Relaxed structures: P21/c LaTaO4(100) on P21/c La2Si2O7(011)

2 cells of LaTaO4(100) on 1 of La2Si2O7(011), with [010] along [100]; the film is strained by +1.2% and −2.5% in the plane and +0.8% along its normal. The learned potential PET-MAD placed the film on the substrate, for up to three pairs of terminations. DFT then relaxed up to 6 Å on each side of the interface, with the rest of the substrate held and the rest of the film rigid, and the same atoms of each slab alone.

The interface (48 La, 180 O, 24 Si and 24 Ta atoms), relaxed in r2SCAN+rVV10:
276
Lattice="5.4243 0 0 -0.0936 15.7818 0 0 0 57.6" pbc="T T F"
La 4.159 8.813 7.103
La 4.361 2.788 7.309
O 2.598 10.458 7.321
O 1.254 2.454 7.536
O -0.059 10.707 7.679
O 0.51 7.665 7.762
O 4.003 0.796 7.922
La 3.93 12.674 8.312
Si 1.398 10.665 8.413
O 2.923 4.249 8.507
O 0.158 4.462 8.579
O 3.037 7.548 8.627
Si 1.486 3.535 8.712
O 5.3 14.545 8.987
Si 1.482 7.847 9.053
O 1.75 12.05 9.145
Si 4.056 15.571 9.169
O 2.789 14.564 9.303
O 1.398 9.43 9.483
La 4.201 5.778 9.954
O 1.453 2.929 10.254
O 0.997 6.945 10.287
O 4.534 12.316 10.399
O 4.272 0.711 10.517
La 1.281 13.653 10.893
O 3.96 10.018 11.474
Si 1.524 3.777 11.641
O 2.748 4.847 11.639
O 3.736 7.356 11.727
Si 4.138 11.605 11.787
O 0.158 4.639 11.921
Si 4.211 0.273 12.068
O -0.082 15.005 12.418
Si 3.972 8.756 12.463
O 2.79 12.223 12.452
O 2.753 15.262 12.494
La 1.401 6.818 12.618
O -0.044 11.924 12.783
O 1.871 2.879 12.932
O 4.497 1.539 13.024
O 5.337 8.669 13.359
O 2.748 8.839 13.566
La 4.075 3.812 13.758
La 1.358 0.878 13.917
La 4.066 13.662 14.191
La 1.349 10.728 14.35
O 2.677 5.701 14.541
O 0.087 5.87 14.749
O 0.927 13.001 15.084
O 3.553 11.661 15.175
O 0.044 2.616 15.325
La 4.023 7.722 15.489
Si 1.452 5.784 15.644
O 2.578 15.059 15.613
O 2.634 2.317 15.655
O -0.011 15.317 15.69
Si 1.214 14.267 16.038
O 5.299 9.881 16.146
Si 1.278 2.92 16.337
O 1.738 7.153 16.444
Si 3.943 10.743 16.44
O 2.71 9.691 16.55
O 1.448 4.509 16.646
La 4.108 0.986 17.13
O 1.217 13.835 17.601
O 0.888 2.108 17.672
O 4.537 7.585 17.715
O 4.113 11.64 17.786
La 1.317 8.707 18.258
O 3.976 5.184 18.742
O 2.715 0.002 18.838
O 3.686 2.54 18.943
Si 1.388 14.732 18.947
Si 4.147 6.773 19.05
O 0.031 15.594 19.241
Si 4.117 11.208 19.349
Si 3.973 3.909 19.743
O 2.79 7.377 19.732
O 5.342 10.158 19.698
O 2.753 10.415 19.774
La 1.401 1.971 19.898
O 5.38 7.077 20.063
O 1.778 13.814 20.212
O 4.404 12.474 20.303
O 5.337 3.823 20.639
O 2.748 3.993 20.846
La 3.982 14.747 21.038
La 1.264 11.813 21.197
La 4.066 8.816 21.471
La 1.349 5.881 21.63
O 2.677 0.854 21.821
O 0.087 1.024 22.029
O 0.927 8.154 22.364
O 3.553 6.814 22.455
O -0.049 13.551 22.605
La 4.023 2.875 22.769
Si 1.448 0.93 22.92
O 2.578 10.213 22.893
O -0.009 10.468 22.925
O 2.507 13.213 22.974
Si 1.212 9.428 23.304
O 5.272 5.076 23.464
O 1.703 2.329 23.663
O 2.692 4.832 23.711
Si 3.896 5.919 23.731
Si 1.163 13.829 23.677
O 1.347 15.441 23.94
La 4.038 11.875 24.383
O 1.19 9.058 24.871
O 0.743 13.037 25.023
O 4.479 2.753 25.097
O 3.915 6.821 25.078
La 1.204 4.032 25.395
O 3.389 13.451 25.93
O 4.012 0.375 26.117
Si 1.116 9.748 26.335
Si 3.883 2.016 26.388
O 5.31 10.83 26.472
Si 3.941 6.214 26.61
O 2.326 2.312 26.676
O 2.483 10.578 26.667
O 2.674 5.238 26.827
O 5.377 5.519 26.797
Si 3.804 14.695 26.828
O 0.778 8.649 27.446
La 1.336 12.674 27.41
O 4.785 2.346 27.707
O 3.694 7.377 27.714
O 5.181 14.504 27.661
La 1.142 0.735 27.904
O 2.632 14.689 27.976
La 1.359 6.571 28.409
La 4.079 9.577 28.367
O 0.065 12.588 29.562
O 2.583 1.05 29.687
O 0.057 5.016 29.798
O 2.528 8.518 29.799
O 2.639 12.3 29.842
O 5.4 0.566 30.045
La 4.164 2.811 30.004
O 5.314 8.306 30.027
O 2.774 4.731 30.123
La 3.967 14.326 30.095
La 3.974 6.757 31.075
Ta 1.237 12.454 31.098
O 1.707 14.556 31.129
O 0.93 2.724 31.16
Ta 1.474 0.701 31.3
Ta 1.261 4.654 31.29
Ta 1.313 8.749 31.262
O 0.867 10.585 31.311
O 1.554 6.645 31.394
O 3.17 1.244 32.196
O 4.956 13.113 32.171
O 4.944 4.944 32.293
O 2.996 8.932 32.304
O 0.272 8.296 32.908
O 2.228 12.373 32.874
O 0.476 0.515 32.963
O 2.209 4.346 33.002
O 3.589 6.803 33.779
Ta 3.904 12.851 33.784
Ta 4.146 0.976 33.876
Ta 3.911 4.864 33.925
Ta 4.094 8.948 33.87
O 4.421 10.831 33.852
O 3.557 14.788 33.861
O 4.457 2.905 33.957
O 2.731 1.135 35.153
La 1.23 3.004 35.216
O 5.339 5.079 35.157
La 1.394 6.95 35.221
O 2.684 9.026 35.153
La 1.183 10.895 35.216
O 5.292 12.97 35.157
La 1.347 14.841 35.221
O 5.331 0.876 35.485
O 2.741 4.821 35.486
O 5.284 8.767 35.485
O 2.695 12.712 35.486
O 0.04 3.11 37.258
O 2.585 7.052 37.256
O -0.006 11.001 37.258
O 2.538 14.943 37.256
La 4.141 0.978 37.527
La 3.933 4.923 37.523
La 4.094 8.869 37.527
La 3.886 12.814 37.523
O 2.64 2.846 37.592
O -0.011 6.794 37.59
O 2.593 10.737 37.592
O -0.058 14.685 37.59
O 0.877 1.068 38.87
Ta 1.22 2.965 38.875
O 1.768 5.014 38.869
Ta 1.405 6.909 38.877
O 0.83 8.959 38.87
Ta 1.173 10.856 38.875
O 1.722 12.905 38.869
Ta 1.358 14.8 38.877
O 4.936 3.606 39.731
O 3.108 7.556 39.729
O 4.889 11.496 39.731
O 3.062 15.446 39.729
O 2.225 2.8 40.543
O 0.4 6.748 40.542
O 2.178 10.691 40.543
O 0.353 14.639 40.542
O 4.497 1.39 41.409
Ta 3.932 3.433 41.398
O 3.573 5.335 41.407
Ta 4.112 7.377 41.4
O 4.45 9.281 41.409
Ta 3.885 11.324 41.398
O 3.526 13.226 41.407
Ta 4.065 15.268 41.4
La 1.239 1.477 42.745
O 5.348 3.552 42.686
O 2.693 7.499 42.682
La 1.192 9.368 42.745
O 5.301 11.443 42.686
O 2.646 15.39 42.682
La 1.403 5.423 42.75
La 1.356 13.314 42.75
O 2.751 3.295 43.016
O 5.293 7.24 43.014
O 2.704 11.185 43.016
O 5.247 15.13 43.014
O 0.049 1.583 44.787
O 2.594 5.525 44.785
O 0.003 9.474 44.787
O 2.547 13.416 44.785
O 2.649 1.319 45.12
La 3.942 3.396 45.052
O -0.002 5.267 45.119
La 4.103 7.342 45.056
O 2.602 9.21 45.12
La 3.895 11.287 45.052
O -0.049 13.158 45.119
La 4.056 15.233 45.056
Ta 1.218 1.471 46.4
O 1.772 3.491 46.4
Ta 1.427 5.415 46.399
O 0.847 7.435 46.4
Ta 1.171 9.362 46.4
O 1.725 11.382 46.4
Ta 1.381 13.306 46.399
O 0.8 15.326 46.4
O 4.954 2.069 47.291
O 3.113 6.019 47.285
O 4.907 9.96 47.291
O 3.066 13.909 47.285
O 2.246 1.257 48.05
O 0.4 5.2 48.046
O 2.199 9.148 48.05
O 0.353 13.091 48.046
Ta 3.957 1.898 49.032
O 3.625 3.825 48.976
Ta 4.111 5.844 49.028
O 4.421 7.772 48.977
Ta 3.91 9.789 49.032
O 3.578 11.716 48.976
Ta 4.064 13.735 49.028
O 4.374 15.663 48.977
La 1.376 3.94 49.95
La 1.329 11.831 49.95
La 1.24 7.886 49.962
La 1.193 15.777 49.962
O 0.04 2.026 50.164
O 2.601 5.972 50.157
O -0.007 9.917 50.164
O 2.554 13.863 50.157
O 2.732 1.77 50.508
O 5.337 5.721 50.502
O 2.686 9.661 50.508
O 5.29 13.611 50.502

The strained slab of P21/c LaTaO4(100) alone (24 La, 96 O and 24 Ta atoms), relaxed in r2SCAN+rVV10:
144
Lattice="5.4243 0 0 -0.0936 15.7818 0 0 0 34.56" pbc="T T F"
O 2.655 0.699 6.905
O -0.006 4.642 6.911
O 2.608 8.591 6.905
O -0.053 12.532 6.911
O 5.349 0.441 7.246
O 5.303 8.332 7.246
O 2.73 4.387 7.254
O 2.683 12.277 7.255
La 4.106 2.493 7.449
La 4.059 10.384 7.448
La 3.952 6.439 7.463
La 3.905 14.33 7.463
Ta 1.433 0.591 8.383
O 0.912 2.587 8.439
Ta 1.22 4.535 8.385
O 1.714 6.535 8.44
Ta 1.386 8.482 8.383
O 0.865 10.478 8.439
Ta 1.173 12.426 8.385
O 1.667 14.426 8.44
O 3.148 1.2 9.362
O 4.925 5.145 9.367
O 3.101 9.092 9.361
O 4.878 13.036 9.367
O 0.438 0.39 10.123
O 2.212 4.331 10.128
O 0.391 8.281 10.123
O 2.165 12.222 10.128
Ta 4.163 0.97 11.017
O 4.49 2.912 10.999
Ta 3.909 4.916 11.018
O 3.558 6.856 10.996
Ta 4.116 8.861 11.017
O 4.443 10.803 10.999
Ta 3.862 12.807 11.018
O 3.512 14.746 10.996
O 2.731 1.135 12.293
O 5.338 5.08 12.297
O 2.684 9.026 12.293
O 5.291 12.971 12.297
La 1.23 3.004 12.356
La 1.394 6.95 12.361
La 1.183 10.895 12.356
La 1.347 14.841 12.361
O 5.331 0.876 12.625
O 2.741 4.822 12.626
O 5.284 8.767 12.625
O 2.694 12.713 12.626
O 0.04 3.11 14.398
O 2.584 7.052 14.396
O -0.007 11.001 14.398
O 2.538 14.943 14.396
La 4.14 0.978 14.667
O 2.639 2.846 14.732
La 3.932 4.923 14.663
O -0.012 6.794 14.73
La 4.094 8.869 14.667
O 2.593 10.737 14.732
La 3.886 12.814 14.663
O -0.059 14.685 14.73
O 0.876 1.068 16.01
Ta 1.219 2.965 16.015
O 1.768 5.015 16.009
Ta 1.405 6.909 16.017
O 0.83 8.959 16.01
Ta 1.172 10.856 16.015
O 1.721 12.906 16.009
Ta 1.358 14.8 16.017
O 4.935 3.606 16.872
O 3.108 7.556 16.869
O 4.888 11.497 16.872
O 3.061 15.447 16.869
O 2.225 2.8 17.683
O 0.4 6.748 17.682
O 2.178 10.691 17.683
O 0.353 14.639 17.682
O 4.496 1.391 18.549
Ta 3.932 3.434 18.538
O 3.572 5.335 18.547
Ta 4.112 7.377 18.54
O 4.449 9.281 18.549
Ta 3.885 11.325 18.538
O 3.526 13.226 18.547
Ta 4.065 15.268 18.54
O 5.347 3.553 19.826
O 2.693 7.499 19.822
O 5.3 11.444 19.826
O 2.646 15.39 19.822
La 1.238 1.477 19.885
La 1.403 5.424 19.89
La 1.192 9.368 19.885
La 1.356 13.314 19.89
O 2.75 3.295 20.155
O 5.293 7.24 20.154
O 2.703 11.186 20.155
O 5.246 15.131 20.154
O 0.049 1.583 21.927
O 2.594 5.525 21.925
O 0.002 9.474 21.927
O 2.547 13.416 21.925
La 3.941 3.396 22.192
La 4.103 7.342 22.196
La 3.894 11.287 22.192
La 4.056 15.233 22.196
O 2.648 1.319 22.26
O -0.003 5.267 22.259
O 2.602 9.21 22.26
O -0.05 13.158 22.259
Ta 1.217 1.471 23.54
O 1.772 3.492 23.54
Ta 1.427 5.416 23.539
O 0.847 7.435 23.54
Ta 1.17 9.362 23.54
O 1.725 11.383 23.54
Ta 1.38 13.306 23.539
O 0.8 15.326 23.54
O 4.954 2.07 24.431
O 3.112 6.019 24.425
O 4.907 9.961 24.431
O 3.066 13.91 24.425
O 2.245 1.258 25.19
O 0.4 5.2 25.186
O 2.199 9.148 25.19
O 0.353 13.091 25.186
O 3.624 3.825 26.116
O 4.42 7.772 26.117
O 3.577 11.716 26.116
O 4.374 15.663 26.117
Ta 3.956 1.898 26.172
Ta 4.11 5.845 26.168
Ta 3.909 9.789 26.172
Ta 4.063 13.735 26.168
La 1.376 3.941 27.09
La 1.239 7.886 27.102
La 1.329 11.832 27.09
La 1.192 15.777 27.102
O 0.04 2.027 27.304
O 2.601 5.972 27.297
O -0.007 9.918 27.304
O 2.554 13.863 27.297
O 2.732 1.77 27.648
O 5.336 5.721 27.642
O 2.685 9.661 27.648
O 5.289 13.612 27.642
